Relaxed structures from a DFT study of the etch step (*Ge)(*GeH)2GeH + H2O(g) + H2O(g) → (*Ge)(*GeH)2Ge(OH) + H2(g) + H2O(g) (H2O replacing H, with a second H2O as the proton's relay) on Ge(110), with one H on each top Ge atom

They can include metastable forms, forms that only their symmetry keeps from distorting, and reference structures, such as a clean host or a free molecule. Many lattices were held, and may come from another functional. Learned potentials proposed many of the starting structures, and made any amorphous part.

A slab (60 Ge, 28 H and 2 O atoms), relaxed in r2SCAN+rVV10 with the first 24 atoms held:
90
Lattice="11.9997 0 0 0 11.3135 0 0 0 27.5" pbc="T T F"
H 2 0.518 6
H 6 0.518 6
H 10 0.518 6
H 0 3.724 6
H 4 3.724 6
H 8 3.724 6
H 2 6.175 6
H 6 6.175 6
H 10 6.175 6
H 0 9.381 6
H 4 9.381 6
H 8 9.381 6
Ge 2 1.414 7.253
Ge 6 1.414 7.253
Ge 10 1.414 7.253
Ge 0 2.828 7.253
Ge 4 2.828 7.253
Ge 8 2.828 7.253
Ge 2 7.071 7.253
Ge 6 7.071 7.253
Ge 10 7.071 7.253
Ge 0 8.485 7.253
Ge 4 8.485 7.253
Ge 8 8.485 7.253
Ge 2 0.003 9.24
Ge 9.999 0.001 9.238
Ge 3.999 4.243 9.237
Ge 7.999 4.244 9.235
Ge 11.997 4.244 9.236
Ge 1.998 5.655 9.237
Ge 5.999 5.655 9.237
Ge 9.999 5.658 9.239
Ge 0 9.901 9.238
Ge 3.998 9.9 9.234
Ge 8.001 9.9 9.237
Ge 5.999 11.312 9.236
Ge 1.996 1.415 11.239
Ge 5.996 1.409 11.233
Ge 9.993 1.41 11.238
Ge 3.998 2.831 11.237
Ge 7.993 2.831 11.232
Ge 11.992 2.829 11.234
Ge 1.998 7.064 11.234
Ge 6 7.063 11.236
Ge 10 7.066 11.238
Ge 0 8.484 11.233
Ge 4 8.48 11.222
Ge 7.998 8.482 11.231
Ge 4.008 4.247 13.235
Ge 7.989 4.247 13.23
Ge 11.996 4.237 13.236
Ge 1.999 5.651 13.233
Ge 9.996 5.654 13.237
Ge 3.992 9.878 13.223
Ge 7.995 9.88 13.239
Ge 11.994 9.89 13.236
Ge 1.998 11.303 13.23
Ge 5.993 11.294 13.221
Ge 9.991 11.303 13.232
Ge 5.998 5.683 13.258
Ge 2.002 1.422 15.208
Ge 6.003 1.426 15.184
Ge 9.997 1.414 15.213
Ge 4.002 2.811 15.213
Ge 8.004 2.812 15.205
Ge 11.996 2.804 15.214
Ge 1.996 7.077 15.212
Ge 9.987 7.081 15.217
Ge 3.986 8.472 15.215
Ge 7.991 8.473 15.234
Ge 11.993 8.457 15.211
Ge 5.989 7.095 15.263
H 6.025 0.513 16.439
H 3.93 9.431 16.424
H 2.007 0.516 16.473
H 9.991 0.514 16.474
H -0.001 3.704 16.474
H 4.012 3.701 16.481
H 7.988 3.705 16.47
H 5.987 6.145 16.478
H 1.996 6.17 16.467
H 9.997 6.17 16.471
H 8.024 9.401 16.47
H 11.998 9.366 16.467
H 4.888 0.117 17.928
O 5.589 8.351 18.283
H 3.525 10.917 18.373
H 5.208 9.223 18.492
O 4.451 10.94 18.638
H 5.997 8.054 19.101

A slab (60 Ge, 28 H and 2 O atoms), relaxed in r2SCAN+rVV10 with the first 24 atoms held:
90
Lattice="11.9997 0 0 0 11.3135 0 0 0 27.5" pbc="T T F"
H 2 0.518 6
H 6 0.518 6
H 10 0.518 6
H 0 3.724 6
H 4 3.724 6
H 8 3.724 6
H 2 6.175 6
H 6 6.175 6
H 10 6.175 6
H 0 9.381 6
H 4 9.381 6
H 8 9.381 6
Ge 2 1.414 7.253
Ge 6 1.414 7.253
Ge 10 1.414 7.253
Ge 0 2.828 7.253
Ge 4 2.828 7.253
Ge 8 2.828 7.253
Ge 2 7.071 7.253
Ge 6 7.071 7.253
Ge 10 7.071 7.253
Ge 0 8.485 7.253
Ge 4 8.485 7.253
Ge 8 8.485 7.253
Ge 2.001 0.001 9.238
Ge 10.001 0 9.238
Ge 0.001 4.243 9.238
Ge 4 4.243 9.237
Ge 8 4.243 9.237
Ge 2.001 5.656 9.237
Ge 6 5.655 9.237
Ge 10.001 5.656 9.238
Ge 0.002 9.901 9.236
Ge 3.999 9.899 9.238
Ge 8 9.9 9.235
Ge 5.999 11.31 9.233
Ge 2.002 1.408 11.236
Ge 6.001 1.412 11.224
Ge 10.004 1.411 11.235
Ge 0.004 2.829 11.234
Ge 4.001 2.827 11.233
Ge 8.002 2.827 11.232
Ge 2.005 7.059 11.24
Ge 5.997 7.06 11.24
Ge 10.003 7.067 11.234
Ge 0.006 8.482 11.229
Ge 4.001 8.484 11.237
Ge 7.999 8.478 11.227
Ge 0.003 4.234 13.238
Ge 8.004 4.24 13.23
Ge 2.01 5.639 13.238
Ge 5.992 5.642 13.241
Ge 10.005 5.656 13.234
Ge 0.005 9.889 13.23
Ge 3.999 9.893 13.24
Ge 8.002 9.898 13.22
Ge 2.001 11.312 13.236
Ge 5.999 11.312 13.219
Ge 10.005 11.307 13.228
Ge 4.003 4.203 13.258
Ge 1.991 1.398 15.233
Ge 10.009 1.417 15.21
Ge 6.008 1.451 15.189
Ge 0.007 2.803 15.216
Ge 8.025 2.825 15.22
Ge 2.003 7.072 15.213
Ge 5.991 7.077 15.219
Ge 10.003 7.083 15.216
Ge 0.006 8.463 15.211
Ge 3.994 8.47 15.222
Ge 7.995 8.461 15.193
Ge 3.978 2.797 15.275
H 1.94 0.462 16.461
H 10.001 0.508 16.465
H 3.984 3.741 16.494
H 8.037 3.734 16.472
H 11.995 3.709 16.472
H 1.998 6.171 16.474
H 6.007 6.179 16.481
H 9.992 6.18 16.475
H 0.008 9.369 16.468
H 3.987 9.374 16.478
H 8.003 9.378 16.454
O 5.967 0.346 16.644
H 6.74 11.083 16.689
H 4.737 0.856 17.883
O 4.016 1.364 18.297
H 6.336 3.631 18.606
H 3.447 0.704 18.701
H 5.752 3.171 18.677

A slab (60 Ge, 28 H and 2 O atoms), relaxed in r2SCAN+rVV10 with the first 24 atoms held:
90
Lattice="11.9997 0 0 0 11.3135 0 0 0 27.5" pbc="T T F"
H 2 0.518 6
H 6 0.518 6
H 10 0.518 6
H 0 3.724 6
H 4 3.724 6
H 8 3.724 6
H 2 6.175 6
H 6 6.175 6
H 10 6.175 6
H 0 9.381 6
H 4 9.381 6
H 8 9.381 6
Ge 2 1.414 7.253
Ge 6 1.414 7.253
Ge 10 1.414 7.253
Ge 0 2.828 7.253
Ge 4 2.828 7.253
Ge 8 2.828 7.253
Ge 2 7.071 7.253
Ge 6 7.071 7.253
Ge 10 7.071 7.253
Ge 0 8.485 7.253
Ge 4 8.485 7.253
Ge 8 8.485 7.253
Ge 2 0.002 9.239
Ge 6 -0.001 9.236
Ge 9.998 0.001 9.238
Ge 3.998 4.245 9.237
Ge 7.994 4.243 9.236
Ge 11.996 4.246 9.234
Ge 1.997 5.655 9.236
Ge 5.998 5.658 9.239
Ge 9.995 5.656 9.237
Ge 0 9.904 9.236
Ge 3.999 9.902 9.233
Ge 8 9.9 9.236
Ge 2 1.415 11.236
Ge 6 1.409 11.233
Ge 9.996 1.412 11.235
Ge 4.002 2.831 11.236
Ge 7.996 2.833 11.235
Ge 11.996 2.828 11.228
Ge 1.999 7.062 11.233
Ge 5.999 7.064 11.24
Ge 9.999 7.065 11.234
Ge 0 8.483 11.228
Ge 3.999 8.481 11.222
Ge 7.998 8.483 11.232
Ge 4.007 4.242 13.239
Ge 11.997 4.233 13.232
Ge 7.99 4.25 13.233
Ge 1.997 5.648 13.233
Ge 9.999 5.655 13.235
Ge 3.998 9.879 13.223
Ge 8.002 9.88 13.24
Ge 11.998 9.889 13.23
Ge 2.002 11.3 13.224
Ge 6 11.293 13.219
Ge 9.997 11.304 13.227
Ge 5.996 5.68 13.263
Ge 2.002 1.416 15.202
Ge 6.011 1.421 15.184
Ge 10.001 1.415 15.208
Ge 0 2.803 15.211
Ge 4.005 2.801 15.215
Ge 8.008 2.812 15.205
Ge 1.994 7.077 15.208
Ge 9.989 7.081 15.214
Ge 3.985 8.47 15.213
Ge 7.995 8.477 15.238
Ge 11.993 8.462 15.209
Ge 5.991 7.099 15.265
H 6.047 0.504 16.436
H 3.921 9.424 16.424
H 1.998 0.506 16.466
H 9.996 0.515 16.469
H 0.008 3.703 16.472
H 4.011 3.689 16.484
H 7.992 3.7 16.474
H 1.994 6.172 16.465
H 5.988 6.16 16.489
H 10.003 6.169 16.467
H 0.002 9.37 16.465
H 8.033 9.402 16.475
H 4.791 0.254 17.841
H 3.398 11.054 18.177
O 5.707 8.587 18.257
H 5.195 9.398 18.426
O 4.301 11.074 18.513
H 6.128 8.383 19.096

A slab (60 Ge, 28 H and 2 O atoms), relaxed in r2SCAN+rVV10 with the first 24 atoms held:
90
Lattice="11.9997 0 0 0 11.3135 0 0 0 27.5" pbc="T T F"
H 2 0.518 6
H 6 0.518 6
H 10 0.518 6
H 0 3.724 6
H 4 3.724 6
H 8 3.724 6
H 2 6.175 6
H 6 6.175 6
H 10 6.175 6
H 0 9.381 6
H 4 9.381 6
H 8 9.381 6
Ge 2 1.414 7.253
Ge 6 1.414 7.253
Ge 10 1.414 7.253
Ge 0 2.828 7.253
Ge 4 2.828 7.253
Ge 8 2.828 7.253
Ge 2 7.071 7.253
Ge 6 7.071 7.253
Ge 10 7.071 7.253
Ge 0 8.485 7.253
Ge 4 8.485 7.253
Ge 8 8.485 7.253
Ge 2.001 0 9.238
Ge 6 0 9.236
Ge 10.002 0 9.238
Ge 0 4.244 9.236
Ge 4.001 4.246 9.234
Ge 8.002 4.246 9.236
Ge 2 5.657 9.237
Ge 6.001 5.657 9.236
Ge 10.001 5.658 9.24
Ge 0.002 9.9 9.236
Ge 4.002 9.9 9.237
Ge 8.001 9.902 9.235
Ge 1.998 1.412 11.236
Ge 5.997 1.412 11.229
Ge 9.995 1.412 11.233
Ge 3.997 2.831 11.23
Ge 7.996 2.831 11.233
Ge 11.995 2.829 11.233
Ge 2.002 7.067 11.235
Ge 6.003 7.064 11.235
Ge 9.999 7.066 11.24
Ge 0.001 8.484 11.232
Ge 4.002 8.484 11.232
Ge 8 8.486 11.23
Ge 5.995 0.017 13.234
Ge -0.001 4.243 13.231
Ge 4 4.232 13.236
Ge 7.999 4.225 13.246
Ge 6.001 5.648 13.233
Ge 2.003 5.654 13.232
Ge 9.994 5.654 13.241
Ge 0.002 9.896 13.231
Ge 4.005 9.898 13.23
Ge 7.989 9.903 13.228
Ge 2.004 11.312 13.233
Ge 9.998 11.306 13.228
Ge 2.01 1.426 15.212
Ge 5.989 1.426 15.227
Ge 10.007 1.435 15.194
Ge 0.012 2.815 15.208
Ge 4.003 2.821 15.229
Ge 7.993 2.806 15.239
Ge 2.002 7.081 15.212
Ge 5.996 7.073 15.214
Ge 10.002 7.087 15.219
Ge 0.003 8.471 15.211
Ge 4.003 8.468 15.208
Ge 7.993 8.465 15.2
H 5.962 0.457 16.423
H 10.044 0.511 16.449
H 1.996 0.52 16.469
H 3.986 3.737 16.472
H 8.022 3.714 16.487
H 11.997 3.714 16.47
H 2.001 6.178 16.471
H 6.004 6.171 16.473
H 9.993 6.188 16.48
H 0.004 9.377 16.469
H 4.004 9.37 16.469
H 7.991 9.372 16.466
H 7.705 11.109 17.893
H 8.832 0.78 18.15
O 6.112 2.676 18.282
H 6.731 1.94 18.439
O 7.961 0.523 18.473
H 5.539 2.684 19.053

A slab (60 Ge, 28 H and 2 O atoms), relaxed in r2SCAN+rVV10 with the first 24 atoms held:
90
Lattice="11.9997 0 0 0 11.3135 0 0 0 27.5" pbc="T T F"
H 2 0.518 6
H 6 0.518 6
H 10 0.518 6
H 0 3.724 6
H 4 3.724 6
H 8 3.724 6
H 2 6.175 6
H 6 6.175 6
H 10 6.175 6
H 0 9.381 6
H 4 9.381 6
H 8 9.381 6
Ge 2 1.414 7.253
Ge 6 1.414 7.253
Ge 10 1.414 7.253
Ge 0 2.828 7.253
Ge 4 2.828 7.253
Ge 8 2.828 7.253
Ge 2 7.071 7.253
Ge 6 7.071 7.253
Ge 10 7.071 7.253
Ge 0 8.485 7.253
Ge 4 8.485 7.253
Ge 8 8.485 7.253
Ge 2 0.001 9.238
Ge 10 0.001 9.238
Ge 4 4.244 9.237
Ge 8 4.245 9.234
Ge 11.998 4.244 9.236
Ge 1.999 5.656 9.238
Ge 6 5.657 9.237
Ge 10 5.658 9.238
Ge 0.001 9.901 9.237
Ge 3.999 9.901 9.235
Ge 8.002 9.899 9.238
Ge 6.001 11.311 9.235
Ge 2 1.411 11.236
Ge 6 1.41 11.229
Ge 9.998 1.41 11.237
Ge 4 2.829 11.233
Ge 7.998 2.831 11.229
Ge 11.998 2.829 11.233
Ge 2.003 7.066 11.236
Ge 6.003 7.066 11.233
Ge 10.005 7.068 11.235
Ge 0.005 8.486 11.233
Ge 4.004 8.482 11.226
Ge 8.004 8.483 11.234
Ge 4.005 4.247 13.231
Ge 11.995 4.239 13.234
Ge 7.991 4.253 13.22
Ge 1.997 5.654 13.235
Ge 5.997 5.679 13.247
Ge 9.997 5.662 13.236
Ge 0.002 9.892 13.238
Ge 4.001 9.882 13.231
Ge 8.005 9.878 13.245
Ge 2.004 11.304 13.231
Ge 6.005 11.293 13.215
Ge 9.998 11.306 13.234
Ge 1.998 1.417 15.209
Ge 6.003 1.433 15.171
Ge 9.997 1.423 15.211
Ge -0.001 2.809 15.212
Ge 3.995 2.807 15.203
Ge 8.003 2.82 15.195
Ge 1.996 7.081 15.214
Ge 9.991 7.084 15.221
Ge 3.998 8.465 15.219
Ge 7.994 8.472 15.246
Ge 11.994 8.464 15.217
Ge 5.999 7.084 15.253
H 6.034 0.525 16.43
H 2.009 0.518 16.471
H 9.986 0.526 16.474
H 0.003 3.709 16.473
H 4.01 3.693 16.475
H 7.984 3.718 16.458
H 5.985 6.112 16.454
H 2 6.173 16.471
H 10.003 6.169 16.471
H 0.003 9.372 16.473
H 3.957 9.395 16.456
H 8.017 9.402 16.478
H 5.048 11.256 17.875
O 6.041 8.246 18.311
H 5.616 9.103 18.498
H 5.422 7.592 18.649
O 4.846 10.787 18.697
H 5.238 0.014 19.39

A slab (60 Ge, 28 H and 2 O atoms), relaxed in r2SCAN+rVV10 with the first 24 atoms held:
90
Lattice="11.9997 0 0 0 11.3135 0 0 0 27.5" pbc="T T F"
H 2 0.518 6
H 6 0.518 6
H 10 0.518 6
H 0 3.724 6
H 4 3.724 6
H 8 3.724 6
H 2 6.175 6
H 6 6.175 6
H 10 6.175 6
H 0 9.381 6
H 4 9.381 6
H 8 9.381 6
Ge 2 1.414 7.253
Ge 6 1.414 7.253
Ge 10 1.414 7.253
Ge 0 2.828 7.253
Ge 4 2.828 7.253
Ge 8 2.828 7.253
Ge 2 7.071 7.253
Ge 6 7.071 7.253
Ge 10 7.071 7.253
Ge 0 8.485 7.253
Ge 4 8.485 7.253
Ge 8 8.485 7.253
Ge 6.001 -0.001 9.235
Ge 10.001 0 9.238
Ge 0 4.246 9.235
Ge 3.999 4.245 9.237
Ge 7.999 4.245 9.236
Ge 2 5.658 9.238
Ge 5.999 5.658 9.239
Ge 9.999 5.657 9.237
Ge 0.001 9.9 9.236
Ge 4.002 9.898 9.238
Ge 8 9.901 9.235
Ge 2.002 11.312 9.237
Ge 1.999 1.413 11.231
Ge 6.001 1.411 11.227
Ge 9.998 1.413 11.234
Ge 4.001 2.828 11.232
Ge 7.998 2.832 11.232
Ge 11.998 2.831 11.231
Ge 2.001 7.063 11.24
Ge 5.999 7.062 11.241
Ge 9.996 7.065 11.236
Ge 4.001 8.483 11.235
Ge 7.997 8.485 11.231
Ge 11.998 8.481 11.231
Ge 6.005 0.018 13.233
Ge 9.998 0.001 13.232
Ge 4.001 4.222 13.245
Ge 7.998 4.223 13.247
Ge 11.996 4.239 13.235
Ge 2.004 5.646 13.239
Ge 6 5.644 13.238
Ge 9.992 5.65 13.233
Ge 4.01 9.905 13.227
Ge 7.996 9.9 13.227
Ge 11.996 9.893 13.23
Ge 1.999 11.306 13.224
Ge 1.992 1.436 15.191
Ge 6.009 1.416 15.232
Ge 9.99 1.418 15.219
Ge 4.01 2.801 15.237
Ge 7.995 2.811 15.242
Ge 11.984 2.812 15.215
Ge 2.001 7.082 15.214
Ge 6.006 7.077 15.215
Ge 9.998 7.082 15.211
Ge -0.001 8.468 15.21
Ge 4.005 8.465 15.198
Ge 8 8.474 15.208
H 6.022 0.44 16.419
H 1.958 0.504 16.443
H 10.009 0.505 16.47
H 0.002 3.713 16.475
H 3.978 3.714 16.483
H 8.011 3.73 16.482
H 2.013 6.184 16.477
H 5.999 6.179 16.477
H 9.996 6.18 16.47
H 0.001 9.372 16.469
H 4.004 9.37 16.464
H 7.997 9.375 16.469
H 3.307 0.542 17.815
O 6.046 2.402 18.281
H 4.415 10.911 18.256
H 5.32 1.768 18.425
O 4.003 0.44 18.479
H 5.935 3.066 18.967

A slab (60 Ge, 24 H and 1 O atoms), relaxed in r2SCAN+rVV10 with the first 24 atoms held:
85
Lattice="11.9997 0 0 0 11.3135 0 0 0 27.5" pbc="T T F"
H 2 0.518 6
H 6 0.518 6
H 10 0.518 6
H 0 3.724 6
H 4 3.724 6
H 8 3.724 6
H 2 6.175 6
H 6 6.175 6
H 10 6.175 6
H 0 9.381 6
H 4 9.381 6
H 8 9.381 6
Ge 2 1.414 7.253
Ge 6 1.414 7.253
Ge 10 1.414 7.253
Ge 0 2.828 7.253
Ge 4 2.828 7.253
Ge 8 2.828 7.253
Ge 2 7.071 7.253
Ge 6 7.071 7.253
Ge 10 7.071 7.253
Ge 0 8.485 7.253
Ge 4 8.485 7.253
Ge 8 8.485 7.253
Ge 2.001 0.001 9.238
Ge 10.002 0 9.238
Ge 3.995 4.243 9.237
Ge 7.995 4.244 9.236
Ge 11.997 4.244 9.235
Ge 1.997 5.657 9.238
Ge 5.995 5.656 9.238
Ge 9.998 5.656 9.237
Ge 0.002 9.9 9.237
Ge 3.998 9.897 9.238
Ge 8.002 9.901 9.235
Ge 6 11.309 9.232
Ge 2.002 1.411 11.236
Ge 6.001 1.41 11.225
Ge 10.001 1.412 11.233
Ge 0.001 2.829 11.231
Ge 4.002 2.829 11.234
Ge 8.001 2.828 11.231
Ge 1.998 7.064 11.237
Ge 5.997 7.065 11.236
Ge 10 7.066 11.234
Ge -0.001 8.485 11.234
Ge 3.996 8.484 11.236
Ge 7.999 8.482 11.228
Ge 2 0 13.235
Ge 10.001 0 13.233
Ge 0.002 4.235 13.235
Ge 4.005 4.234 13.24
Ge 8.002 4.236 13.234
Ge 2.003 5.65 13.236
Ge 6.003 5.655 13.237
Ge 10.003 5.655 13.233
Ge 0 9.895 13.234
Ge 3.996 9.892 13.238
Ge 7.999 9.9 13.222
Ge 5.995 11.308 13.22
Ge 1.993 1.418 15.22
Ge 5.988 1.433 15.197
Ge 10.001 1.424 15.215
Ge 0 2.81 15.216
Ge 3.984 2.812 15.228
Ge 8.004 2.814 15.222
Ge 2.003 7.078 15.214
Ge 5.992 7.085 15.217
Ge 10.001 7.083 15.214
Ge 0.003 8.466 15.212
Ge 3.994 8.475 15.224
Ge 7.996 8.466 15.197
H 1.987 0.513 16.474
H 10.002 0.513 16.47
H 3.994 3.718 16.483
H 8.008 3.722 16.477
H 11.997 3.716 16.471
H 1.997 6.17 16.47
H 6.008 6.182 16.474
H 9.992 6.179 16.472
H 0.004 9.371 16.468
H 3.992 9.379 16.478
H 8 9.383 16.455
O 5.883 0.39 16.669
H 6.624 11.085 16.714
